Relaxed point defects in AgTaO3 (R-3)

Each is one defect in a periodic cell, named by the atoms that it adds and removes. Nearby atoms may have rearranged, and its site needn't be the most stable one. Unless it was free, the lattice is the bulk crystal's, which may come from another functional.

One O vacancy (Ag16O47Ta16), relaxed in r2SCAN:
79
Lattice="5.3545 9.2742 0 0 -18.5484 0 0 6.1828 -10.9495" pbc="T T T"
Ag 2.513 -4.873 -10.508
Ag 5.264 -0.3 -10.493
Ag 2.453 4.492 -10.505
Ag 5.156 9.088 -10.543
O 0.384 -4.879 -9.353
O 0.8 -7.665 -9.334
O 3.57 -6.686 -9.331
O 3.463 -3.018 -9.318
O 0.886 -1.981 -9.347
O 3.086 -0.249 -9.326
O 0.811 1.622 -9.34
O 3.557 2.668 -9.339
O 0.346 4.376 -9.287
O 3.492 6.33 -9.326
O 3.016 8.993 -9.303
O 0.891 -11.372 -9.038
Ta 2.458 -7.917 -8.39
Ta 2.489 1.348 -8.441
Ta 5.171 5.985 -8.439
Ta 5.025 -3.38 -8.308
Ta 2.443 -1.717 -8.015
Ta 5.153 2.894 -8.047
Ta 2.53 7.572 -7.975
Ta 5.155 12.112 -8.013
O 1.922 -9.419 -7.051
O 1.474 -6.663 -7.129
O 4.461 -4.877 -7.102
O 1.359 -3.033 -7.117
O 4.063 -2.057 -7.064
O 1.876 -0.131 -7.119
O 4.071 1.596 -7.128
O 1.482 2.588 -7.114
O 4.584 4.476 -7.128
O 4.179 7.239 -7.084
O 4.074 10.821 -7.099
Ag 2.303 4.835 -6.829
Ag 5.123 -0.099 -5.908
Ag 2.478 -4.792 -5.846
Ag 5.199 9.075 -5.843
Ag 0.839 -11.984 -5.639
Ag 2.585 -7.85 -4.987
Ag 2.535 1.461 -5.024
Ag 5.236 6.034 -5.026
O 0.981 -5.037 -3.85
O 3.098 -3.289 -3.857
O 3.694 -0.402 -3.868
O 0.997 -14.254 -3.829
O 0.96 -10.68 -3.804
O 3.691 -9.628 -3.793
O 0.484 -7.931 -3.847
O 3.583 -6.037 -3.816
O 0.917 -1.351 -3.827
O 0.489 1.397 -3.814
O 3.592 3.231 -3.849
O 3.242 6.041 -3.793
Ta 2.595 -1.7 -2.953
Ta 2.633 -10.947 -2.858
Ta 5.276 -6.258 -2.926
Ta 5.251 2.945 -2.932
Ta 2.59 4.507 -2.598
Ta 2.577 -4.764 -2.535
Ta 5.265 -0.154 -2.537
Ta 5.292 9.183 -2.5
O 2.047 -12.461 -1.595
O 1.568 -9.706 -1.585
O 4.727 -7.78 -1.567
O 1.484 -6.063 -1.621
O 4.245 -5.044 -1.613
O 2.002 -3.173 -1.605
O 4.168 -1.443 -1.632
O 1.602 -0.421 -1.601
O 4.684 1.433 -1.621
O 1.508 3.235 -1.61
O 4.248 4.176 -1.623
O 4.2 7.887 -1.564
Ag 2.565 -7.847 -0.473
Ag 5.262 -3.239 -0.483
Ag 2.559 1.445 -0.465
Ag 5.233 6.023 -0.473
